Relaxed structures from a DFT study of P on Co's site in CoSi (P213)

They can include metastable forms and reference structures, such as a clean host or a free molecule. Learned potentials proposed many of the starting structures, and made any amorphous part.

A periodic cell (Co63PSi64), relaxed in PBEsol:
128
Lattice="0 8.7707 8.7707 8.7707 0 8.7707 8.7707 8.7707 0" pbc="T T T"
P 0.66 0.964 0.376
Co 5.016 5.02 0.645
Co 3.739 2.849 1.545
Co 8.097 7.191 1.574
Co 5.915 3.738 2.836
Co 10.327 8.132 2.836
Co 1.532 3.746 2.851
Si 5.061 5.884 2.889
Co 5.895 8.1 2.867
Si 9.462 10.276 3.001
Si 3.69 3.698 3.709
Co 7.203 5.936 3.744
Si 8.084 8.084 3.695
Co 7.22 10.312 3.737
Co 2.845 1.54 3.754
Co 2.826 5.934 3.754
Co 5.031 0.64 5.035
Co 0.636 5.023 5.034
Co 5.014 5.026 5.037
Co 9.404 5.041 5.021
Co 5.024 9.411 5.03
Si 5.882 2.881 5.069
Si 5.878 7.259 5.084
Si 10.279 7.257 5.085
Co 9.414 9.394 5.065
Si 10.281 11.647 5.094
Co 3.745 2.832 5.943
Co 8.098 2.883 5.89
Si 2.871 5.068 5.902
Si 7.248 5.088 5.888
Co 8.117 7.227 5.937
Co 12.527 7.22 5.948
Si 7.255 9.452 5.897
Si 11.66 9.454 5.909
Co 8.124 11.594 5.936
Co 3.721 7.22 5.951
Co 5.942 3.726 7.232
Co 10.342 3.796 7.179
Co 5.918 8.127 7.224
Co 10.323 8.13 7.226
Co 14.728 8.143 7.23
Co 5.926 12.503 7.212
Co 10.32 12.503 7.226
Si 5.061 5.883 7.269
Si 9.452 5.92 7.254
Co 1.518 8.153 7.286
Si 5.066 10.271 7.262
Si 9.454 10.274 7.276
Si 13.857 10.279 7.271
Si 9.449 14.638 7.27
Si 8.095 3.729 8.057
Co 2.823 5.928 8.135
Co 7.207 5.939 8.126
Co 11.602 5.945 8.137
Si 3.681 8.072 8.102
Si 8.074 8.087 8.085
Si 12.471 8.085 8.087
Co 7.21 10.317 8.13
Co 11.61 10.319 8.136
Si 8.074 12.454 8.081
Si 12.47 12.463 8.089
Co 7.197 14.675 8.135
Co 7.347 1.521 8.171
Co 2.72 10.329 8.19
Si 10.389 3.122 9.434
Co 5.029 5.021 9.414
Co 9.38 5.076 9.41
Co 5.027 9.412 9.401
Co 9.407 9.412 9.413
Co 13.803 9.416 9.406
Si 14.68 11.636 9.444
Co 9.394 13.773 9.419
Si 14.635 7.244 9.463
Si 5.884 7.263 9.459
Si 10.273 7.282 9.458
Si 5.887 11.648 9.456
Si 10.275 11.641 9.456
Si 10.23 15.981 9.485
Co 8.233 2.721 10.29
Si 7.255 5.081 10.276
Si 11.66 5.114 10.31
Co 3.729 7.217 10.326
Co 8.12 7.225 10.324
Co 12.505 7.228 10.327
Si 15.951 9.388 10.313
Si 7.262 9.453 10.277
Si 11.648 9.458 10.277
Co 8.121 11.6 10.323
Co 12.525 11.601 10.319
Si 7.245 13.818 10.283
Si 11.649 13.833 10.276
Si 2.979 9.439 10.355
Co 5.93 8.127 11.605
Co 10.321 8.131 11.607
Si 9.456 10.277 11.634
Co 10.319 12.515 11.592
Co 14.736 12.503 11.583
Si 13.844 14.658 11.645
Si 9.447 5.903 11.665
Si 5.085 10.283 11.659
Si 13.837 10.273 11.653
Si 9.45 14.655 11.661
Co 7.215 5.935 12.517
Si 8.073 8.079 12.466
Si 12.457 8.079 12.479
Co 7.218 10.321 12.511
Co 11.606 10.322 12.51
Si 8.069 12.48 12.454
Si 12.481 12.468 12.455
Si 16.853 12.467 12.467
Co 11.607 14.707 12.513
Si 12.48 16.834 12.498
Co 9.425 9.399 13.76
Si 14.66 11.644 13.836
Si 10.293 11.701 13.782
Co 13.799 13.793 13.789
Si 10.274 7.257 13.855
Si 14.67 16.035 13.852
Si 11.657 9.435 14.647
Co 8.14 7.218 14.725
Si 7.277 9.456 14.656
Co 12.51 11.586 14.711
Si 16.031 13.835 14.661
Si 11.664 13.858 14.65
Si 9.516 10.39 15.763
Si 13.841 14.658 16.034
Si 12.489 12.483 16.829
Si 16.839 16.777 16.906
